Relaxed point defects in Er2ZnS4 (Pnma)

Each is one defect in a periodic cell, named by the atoms that it adds and removes. Nearby atoms may have rearranged, and its site needn't be the most stable one. Unless it was free, the lattice is the bulk crystal's, which may come from another functional.

Si in place of one S atom (Er16S31SiZn8, charge -2), loosely relaxed in r2SCAN:
56
Lattice="0 7.7912 -6.2698 0 7.7912 6.2698 13.3718 0 0" pbc="T T T"
S 12.419 5.876 -4.701
S 2.27 7.635 -4.723
S 8.94 7.674 -4.691
S 5.532 9.673 -4.551
Zn 1.199 5.831 -3.689
Er 6.684 3.897 -3.13
Er 10.258 5.837 -3.118
Er 6.703 7.785 -3.122
Er 3.136 9.675 -3.099
Zn 12.16 9.749 -2.599
S 4.462 3.81 -1.65
S 7.928 5.831 -1.726
S 4.537 7.842 -1.564
S 0.909 9.736 -1.576
S 7.658 9.775 -1.57
S 11.117 11.602 -1.556
S 7.616 1.945 -1.526
S 11.1 3.795 -1.549
S 11.106 7.909 -1.544
S 4.464 11.548 -1.53
S 1.145 5.908 -1.432
S 1.195 13.676 -1.408
Zn 5.428 1.982 -0.553
Zn 5.512 9.707 -0.545
Er 0.059 0.061 -0.005
Er 9.833 1.969 0.009
Er 3.45 5.815 0.039
Er 9.823 9.756 -0.001
Er 0.001 11.722 -0.033
Er 3.516 13.611 -0.029
Er 0.066 3.938 0.088
Er 13.358 7.806 0.052
Zn 7.893 13.641 0.537
Zn 7.921 5.872 0.554
S 12.114 1.94 1.403
Si 2.379 3.799 1.448
S 12.132 9.795 1.396
S 5.77 5.886 1.503
S 2.207 7.761 1.545
S 2.219 11.767 1.531
S 5.741 13.629 1.53
S 8.909 4.005 1.601
S 12.377 5.896 1.615
S 8.927 7.731 1.606
S 8.928 11.795 1.579
S 5.494 9.739 1.735
Zn 1.359 5.615 2.502
Er 6.594 3.905 3.084
Er 10.236 5.86 3.138
Er 6.674 7.79 3.144
Er 3.118 9.731 3.115
Zn 12.125 9.749 3.675
S 7.866 5.825 4.527
S 0.902 9.772 4.613
S 4.435 7.89 4.683
S 11.125 7.895 4.741

Si in place of one S atom (Er16S31SiZn8, charge +2), relaxed in r2SCAN:
56
Lattice="0 7.7912 -6.2698 0 7.7912 6.2698 13.3718 0 0" pbc="T T T"
Er 0.013 7.809 -6.211
S 8.531 8.072 -4.762
S 5.668 6.026 -4.671
S 2.256 7.716 -4.709
S 12.426 5.874 -4.628
Zn 1.238 5.823 -3.658
Er 2.871 9.731 -3.063
Er 10.304 5.776 -3.017
Er 6.647 7.751 -2.777
Er 6.641 11.739 -2.774
Zn 11.995 9.733 -2.609
S 7.926 5.746 -1.73
S 4.574 3.763 -1.573
S 11.203 3.813 -1.558
S 4.308 7.917 -1.628
S 0.801 9.728 -1.597
S 4.298 11.561 -1.626
S 0.975 1.937 -1.548
S 11.042 7.898 -1.515
S 11.046 11.574 -1.52
S 1.185 5.82 -1.379
S 1.183 13.649 -1.381
S 7.526 9.748 -1.265
Zn 5.883 1.96 -0.735
Zn 5.26 9.741 -0.525
Er 9.827 1.953 -0.22
Er 3.529 5.784 -0.016
Er 13.334 7.755 0.044
Er 13.341 11.708 0.043
Er 3.526 13.697 -0.018
Er 0.026 3.863 0.059
Er 9.811 9.747 0.111
Zn 7.751 5.707 0.534
Zn 7.742 13.792 0.533
S 12.051 1.944 1.384
Si 6.967 1.961 1.358
S 12.144 9.734 1.438
S 8.543 3.639 1.512
S 8.949 7.453 1.492
S 2.242 7.678 1.544
S 2.244 11.795 1.543
S 8.944 12.041 1.487
S 2.263 3.966 1.565
S 5.673 5.669 1.596
S 12.424 5.799 1.639
S 5.385 9.741 1.702
Zn 1.238 5.854 2.609
Er 6.664 7.772 2.97
Er 6.659 11.714 2.969
Er 10.298 5.901 3.245
Er 3.152 9.735 3.186
Zn 12.255 9.726 3.686
S 7.917 9.744 4.187
S 7.929 5.948 4.54
S 4.588 7.931 4.707
S 11.189 7.865 4.717

Si in place of one S atom (Er16S31SiZn8, charge +4), loosely relaxed in r2SCAN:
56
Lattice="0 7.7912 -6.2698 0 7.7912 6.2698 13.3718 0 0" pbc="T T T"
Er 13.325 7.809 -6.221
S 2.236 7.646 -4.72
S 8.903 7.672 -4.73
S 12.43 5.843 -4.632
Zn 1.217 5.732 -3.705
Er 10.203 5.854 -3.177
Er 6.744 7.764 -3.246
Er 6.639 3.91 -3.133
Er 7.024 11.655 -3.068
Er 3.009 9.334 -2.918
Zn 11.987 9.743 -2.613
S 4.371 11.664 -1.922
S 7.829 5.882 -1.762
S 10.965 3.732 -1.652
S 0.835 9.778 -1.664
S 0.895 1.984 -1.566
S 4.334 3.816 -1.609
S 7.693 9.662 -1.56
S 7.514 1.973 -1.468
S 4.578 7.847 -1.548
S 11.062 7.866 -1.542
S 11.045 11.584 -1.523
S 1.185 5.782 -1.406
S 1.171 13.646 -1.399
Zn 5.326 1.965 -0.593
Zn 5.756 9.479 -0.413
Er 13.053 3.911 -0.199
Er 3.503 5.912 -0.168
Er 13.313 7.793 -0.096
Er 9.778 1.87 -0.032
Er 13.286 11.708 -0.003
Er 3.509 13.682 -0.042
Er 9.85 9.727 0.093
Zn 8.198 5.831 0.447
Zn 7.878 13.559 0.555
S 12.13 2.001 1.384
S 12.195 9.697 1.399
S 2.245 11.76 1.425
S 9.028 3.994 1.547
S 2.252 7.69 1.467
S 5.7 13.656 1.496
S 5.665 5.686 1.58
S 12.45 5.814 1.58
S 8.827 7.683 1.623
S 8.873 11.751 1.613
S 5.255 2.182 1.732
S 5.419 9.74 1.746
Si 4.134 4.172 2.172
Zn 0.914 6.426 2.762
Er 3.035 9.777 3.085
Er 10.279 5.871 3.184
Er 6.641 7.822 3.234
Zn 12.132 9.696 3.654
S 7.904 5.873 4.561
S 4.346 7.91 4.649
S 11.136 7.868 4.728

Si in place of one S atom (Er16S31SiZn8, charge +1, atomic moments summing to 0.5 μB), relaxed in r2SCAN:
56
Lattice="0 7.7912 -6.2698 0 7.7912 6.2698 13.3718 0 0" pbc="T T T"
Er 13.29 7.798 -6.261
S 2.192 7.599 -4.768
S 8.965 7.642 -4.757
S 12.441 5.818 -4.64
S 5.447 9.662 -4.548
Zn 1.22 5.736 -3.665
Er 6.78 7.794 -3.253
Er 10.237 5.858 -3.151
Er 6.659 3.952 -3.099
Er 3.118 9.319 -3.054
Zn 12.092 9.746 -2.59
S 4.068 11.821 -2.143
S 7.922 5.888 -1.754
S 4.392 3.834 -1.566
S 11.072 3.787 -1.569
S 0.894 9.724 -1.641
S 7.635 9.821 -1.599
S 0.912 1.995 -1.543
S 7.572 1.989 -1.502
S 4.631 7.778 -1.536
S 11.085 7.896 -1.541
S 11.099 11.601 -1.541
S 1.228 5.799 -1.358
S 1.12 13.718 -1.42
Zn 5.385 1.967 -0.547
Zn 5.84 9.278 -0.348
Er 13.169 3.931 -0.064
Er 3.494 13.658 -0.112
Er 9.762 1.942 0.006
Er 3.55 5.915 0.037
Er 13.329 7.799 -0.007
Er 9.825 9.768 0.034
Er 13.367 11.708 -0.047
Zn 7.955 5.897 0.518
Zn 7.873 13.572 0.501
S 12.118 1.987 1.404
S 2.234 7.885 1.43
S 12.166 9.766 1.399
S 5.792 5.938 1.471
S 2.263 11.771 1.464
S 5.71 13.631 1.481
S 8.913 4.016 1.563
S 8.931 7.731 1.606
S 8.896 11.777 1.612
S 12.508 5.844 1.654
S 5.465 9.792 1.76
Si 2.816 4.088 2.232
Zn 1.372 5.999 2.554
Er 6.612 3.918 3
Er 10.231 5.842 3.139
Er 3.081 9.792 3.131
Er 6.691 7.82 3.182
Zn 12.151 9.722 3.671
S 7.848 5.801 4.499
S 4.4 7.917 4.638
S 11.084 7.907 4.714

Si in place of one S atom (Er16S31SiZn8, charge +3, atomic moments summing to 0.5 μB), relaxed in r2SCAN:
56
Lattice="0 7.7912 -6.2698 0 7.7912 6.2698 13.3718 0 0" pbc="T T T"
Er 13.366 7.78 -6.088
S 5.751 5.807 -4.671
S 2.284 7.609 -4.674
S 8.929 7.672 -4.691
S 12.47 5.806 -4.589
S 5.544 9.704 -4.521
Zn 1.274 5.752 -3.641
Er 3.201 9.616 -3.162
Er 10.235 5.908 -3.139
Er 6.758 7.781 -3.109
Er 6.704 11.685 -3.129
Zn 12.135 9.81 -2.577
S 7.904 5.812 -1.717
S 0.964 9.798 -1.67
S 4.386 11.597 -1.688
S 11.025 3.766 -1.599
S 4.487 7.933 -1.586
S 11.132 7.916 -1.576
S 7.655 1.931 -1.546
S 7.61 9.759 -1.497
S 11.13 11.621 -1.504
S 1.249 5.821 -1.356
S 1.233 2.049 -1.279
S 4.256 3.67 -1.289
S 1.213 13.693 -1.349
Zn 5.607 1.716 -0.499
Zn 5.463 9.855 -0.538
Er 13.117 3.997 -0.109
Er 3.617 6.06 -0.054
Er 0.002 7.841 -0.128
Er 9.821 9.725 -0.011
Er 0.002 11.7 -0.006
Er 3.615 13.605 -0.019
Er 9.776 1.936 0.105
Si 2.718 2.902 0.162
Zn 7.875 13.615 0.543
Zn 7.927 5.848 0.557
S 12.181 2.039 1.419
S 12.216 9.718 1.391
S 5.732 5.819 1.512
S 2.226 7.697 1.546
S 2.276 11.748 1.526
S 8.948 4.009 1.61
S 12.42 5.893 1.587
S 8.948 7.698 1.607
S 8.983 11.795 1.574
S 5.479 9.783 1.745
Zn 0.873 6.397 2.808
Er 6.69 7.775 3.095
Er 3.17 9.722 3.052
Er 6.86 11.661 3.068
Er 10.196 5.836 3.195
Zn 11.626 9.683 3.522
S 7.868 5.858 4.55
S 4.446 7.856 4.639
S 11.196 7.873 4.788

Si in place of one S atom (Er32S63SiZn16, atomic moments summing to 1 μB), relaxed in r2SCAN:
112
Lattice="0 -7.7912 -12.5397 0 7.7912 -12.5397 13.3718 -7.7912 0" pbc="T T T"
Zn 1.22 -1.995 -22.489
Er 6.709 -3.9 -21.936
Zn 12.148 -5.856 -21.39
S 7.942 -1.978 -20.517
S 4.462 -3.999 -20.398
S 0.944 1.933 -20.413
S 11.124 -7.7 -20.336
S 7.634 -5.855 -20.327
S 11.139 -4.006 -20.345
S 4.613 -0.024 -20.306
S 1.231 -1.95 -20.207
Zn 5.472 -5.853 -19.346
Er 9.827 -5.838 -18.779
Er 3.562 -2 -18.78
Er 0.002 -0.002 -18.807
Zn 7.916 -1.963 -18.238
S 12.181 -5.829 -17.417
S 2.255 -0.107 -17.275
S 12.432 -9.74 -17.203
S 8.922 -7.89 -17.213
S 2.233 -3.811 -17.246
S 8.934 -3.808 -17.18
S 5.758 -1.96 -17.244
S 5.478 -5.835 -17.064
Zn 1.22 -1.945 -16.22
Er 10.233 -9.721 -15.664
Er 6.677 -7.793 -15.672
Er 3.136 -5.853 -15.666
Er 10.254 -1.945 -15.658
Er 6.714 -0.002 -15.667
Er 3.136 1.957 -15.714
Er 6.681 -3.899 -15.63
Zn 12.143 -5.823 -15.143
S 7.901 -9.73 -14.263
S 7.911 -1.945 -14.251
S 4.457 0.13 -14.161
S 0.936 1.973 -14.174
S 4.446 3.798 -14.154
S 11.099 -11.796 -14.086
S 4.442 -7.695 -14.123
S 11.121 -7.669 -14.092
S 0.94 -5.808 -14.119
S 4.427 -3.997 -14.09
S 11.127 -3.983 -14.077
S 11.146 0.097 -14.065
S 7.633 1.957 -14.064
S 7.615 -5.858 -14.044
S 1.202 -1.935 -13.941
S 1.223 5.859 -13.948
Zn 5.453 -5.851 -13.05
Zn 5.47 1.966 -13.087
Er 13.288 -11.631 -12.563
Er 3.576 -9.762 -12.557
Er 13.363 -7.752 -12.556
Er 3.547 -1.831 -12.584
Er 0.021 -7.772 -12.528
Er 9.824 -5.825 -12.522
Er 9.817 1.926 -12.506
Er 0.005 3.913 -12.549
Zn 7.941 -9.752 -11.985
Zn 7.9 -1.955 -11.974
S 12.168 -13.615 -11.129
S 12.164 -5.816 -11.134
S 2.241 0.01 -11.056
S 5.777 -9.741 -11.002
S 2.259 -7.954 -10.995
S 8.987 -7.907 -10.952
S 5.727 -1.952 -11.005
S 2.25 3.975 -11.021
S 8.955 -11.599 -10.933
S 12.428 -9.68 -10.946
Si 2.358 -3.961 -10.882
S 8.919 -3.802 -10.928
S 12.434 -1.94 -10.932
S 8.931 -0.111 -10.929
S 5.503 -5.913 -10.77
S 5.498 1.951 -10.809
Zn 1.296 -1.935 -10.083
Er 10.272 -9.748 -9.374
Er 6.788 -7.813 -9.401
Er 6.655 -3.913 -9.406
Er 10.236 -1.957 -9.379
Er 6.687 -0.004 -9.397
Er 3.148 1.96 -9.419
Er 3.212 -6.131 -9.269
Zn 12.16 -5.836 -8.854
S 7.883 -1.964 -8
S 4.429 -4.068 -7.853
S 4.444 0.097 -7.869
S 0.953 1.963 -7.877
S 11.144 -7.686 -7.802
S 7.671 -5.825 -7.802
S 11.137 -3.991 -7.798
S 1.217 -1.938 -7.738
Zn 5.532 -5.849 -6.798
Er 0.023 -3.88 -6.298
Er 3.55 -1.966 -6.32
Er 0.033 -0.006 -6.286
Er 0.004 3.893 -6.267
Er 9.849 -5.844 -6.238
Zn 7.903 -1.951 -5.722
S 12.191 -5.852 -4.856
S 2.256 -3.797 -4.752
S 12.45 -9.739 -4.674
S 8.945 -7.895 -4.668
S 8.943 -3.791 -4.672
S 5.741 -1.95 -4.744
S 2.269 -0.108 -4.741
S 5.503 -5.845 -4.529
Zn 1.243 -1.951 -3.691
Er 6.701 -3.885 -3.135
Zn 12.16 -5.846 -2.577

Si in place of one S atom (Er32S63SiZn16, charge -1, atomic moments summing to 0.6 μB), relaxed in r2SCAN:
112
Lattice="0 -7.7912 -12.5397 0 7.7912 -12.5397 13.3718 -7.7912 0" pbc="T T T"
Zn 1.225 -1.992 -22.479
Er 6.703 -3.913 -21.918
Zn 12.16 -5.851 -21.383
S 7.939 -1.978 -20.526
S 4.452 -4.018 -20.399
S 0.935 1.933 -20.372
S 11.125 -7.701 -20.336
S 7.633 -5.871 -20.324
S 11.137 -4.012 -20.326
S 4.578 -0.001 -20.312
S 1.225 -1.959 -20.197
Zn 5.467 -5.869 -19.353
Er 13.369 -7.8 -18.794
Er 9.83 -5.854 -18.773
Er 3.568 -1.998 -18.794
Zn 7.941 -1.96 -18.25
S 12.171 -5.845 -17.389
S 5.779 -1.966 -17.265
S 2.261 -0.107 -17.284
S 12.421 -9.749 -17.206
S 8.929 -7.902 -17.194
S 2.237 -3.809 -17.248
S 8.961 -3.801 -17.193
S 5.494 -5.854 -17.075
Zn 1.214 -1.939 -16.235
Er 6.683 -7.799 -15.659
Er 3.154 -5.842 -15.662
Er 6.707 -3.913 -15.661
Er 6.707 -0.01 -15.658
Er 3.143 1.929 -15.677
Er 10.25 -9.739 -15.625
Er 10.256 -1.946 -15.633
Zn 12.15 -5.844 -15.111
S 7.898 -9.744 -14.254
S 7.907 -1.958 -14.255
S 0.938 -5.837 -14.159
S 4.474 -3.984 -14.162
S 4.468 0.105 -14.154
S 11.142 -11.787 -14.065
S 4.444 -7.696 -14.111
S 11.122 -7.678 -14.057
S 11.125 -3.997 -14.056
S 11.143 0.096 -14.053
S 7.645 1.94 -14.051
S 0.938 1.958 -14.139
S 4.457 3.786 -14.135
S 7.621 -5.859 -14.045
S 1.168 -1.888 -13.974
S 1.227 5.855 -13.929
Zn 5.443 -5.824 -13.06
Zn 5.479 1.937 -13.082
Er 3.488 -1.924 -12.573
Er 3.571 -9.763 -12.54
Er 0.035 -7.762 -12.517
Er 9.814 -5.844 -12.506
Er 0.059 -3.848 -12.514
Er 0 0.017 -12.494
Er 9.853 1.952 -12.503
Er 0.009 3.907 -12.535
Zn 7.934 -9.759 -11.975
Zn 7.896 -1.956 -11.974
S 12.184 -13.619 -11.12
S 12.154 -5.812 -11.119
S 5.774 -9.755 -10.987
S 2.267 -7.955 -10.974
Si 2.408 -4.002 -11.036
S 5.734 -1.962 -11.008
S 2.23 -0.057 -11.002
S 2.251 3.966 -10.999
S 8.947 -11.601 -10.917
S 12.427 -9.711 -10.93
S 8.967 -7.917 -10.931
S 8.921 -3.801 -10.924
S 12.438 -1.94 -10.924
S 8.933 -0.109 -10.931
S 5.508 -5.908 -10.781
S 5.497 1.943 -10.802
Zn 1.337 -2.142 -10.023
Er 10.284 -9.753 -9.378
Er 6.748 -7.81 -9.385
Er 6.653 -3.92 -9.406
Er 10.234 -1.957 -9.381
Er 6.685 -0.019 -9.405
Er 3.137 1.913 -9.432
Er 3.174 -6.025 -9.285
Zn 12.154 -5.853 -8.84
S 7.883 -1.969 -7.994
S 4.449 0.077 -7.863
S 0.945 1.95 -7.865
S 11.137 -7.693 -7.781
S 7.667 -5.839 -7.795
S 4.458 -4.053 -7.818
S 11.133 -4 -7.792
S 1.206 -1.944 -7.676
Zn 5.527 -5.866 -6.784
Er 0.016 -3.884 -6.259
Er 3.538 -1.973 -6.293
Er 0.03 -0.014 -6.262
Er 0.003 3.887 -6.26
Er 9.838 -5.846 -6.23
Zn 7.909 -1.957 -5.711
S 12.179 -5.853 -4.855
S 8.952 -7.899 -4.658
S 2.257 -3.806 -4.715
S 8.945 -3.792 -4.654
S 5.748 -1.958 -4.726
S 2.276 -0.102 -4.722
S 12.453 -9.736 -4.635
S 5.501 -5.854 -4.512
Zn 1.255 -1.947 -3.67
Er 6.703 -3.904 -3.123
Zn 12.154 -5.841 -2.574
